Relaxed crystal structures

MgSn(PO4)2 (C2/m), relaxed in r2SCAN:
{"group": "C2/m", "cell": {"a": 7.917, "b": 5.265, "c": 6.558, "beta": 91.28}, "sites": [["Mg", "2a", 0, 0, 0], ["Sn", "2c", 0, 0, 0.5], ["P", "4i", 0.3488, 0, 0.2544], ["O", "4i", 0.2432, 0, 0.0644], ["O", "4i", 0.2499, 0, 0.4537], ["O", "8j", 0.0347, 0.2584, 0.7385]]}

SnP2O6 (R-3), relaxed in r2SCAN:
{"group": "R-3", "cell": {"a": 5.05, "c": 16.243}, "sites": [["Sn", "3a", 0, 0, 0], ["P", "6c", 0, 0, 0.4327], ["O", "18f", 0.2868, 0.3557, 0.0734]]}

BeSn(PO4)2 (C2), relaxed in r2SCAN:
{"group": "C2", "cell": {"a": 7.649, "b": 5.389, "c": 6.414, "beta": 97.71}, "sites": [["Be", "2a", 0, 0.14, 0], ["Sn", "2b", 0, 0.0116, 0.5], ["P", "4c", 0.3321, 0.0219, 0.258], ["O", "4c", 0.1898, 1.0296, 0.0723], ["O", "4c", 0.2547, 0.0021, 0.4671], ["O", "4c", 0.0497, 0.2825, 0.7555], ["O", "4c", 0.046, 0.747, 0.7291]]}

AlSnPO6 (P312), relaxed in r2SCAN:
{"group": "P312", "cell": {"a": 4.684, "c": 4.359}, "sites": [["Sn", "1a", 0, 0, 0], ["Al", "1d", "1/3", "2/3", 0.5], ["P", "1f", "2/3", "1/3", 0.5], ["O", "6l", 0.3729, 0.023, 0.2792]]}

AlSnPO6 (P312), relaxed in HSEsol:
{"group": "P312", "cell": {"a": 4.646, "c": 4.32}, "sites": [["Sn", "1a", 0, 0, 0], ["Al", "1d", "1/3", "2/3", 0.5], ["P", "1f", "2/3", "1/3", 0.5], ["O", "6l", 0.3727, 0.0239, 0.279]]}
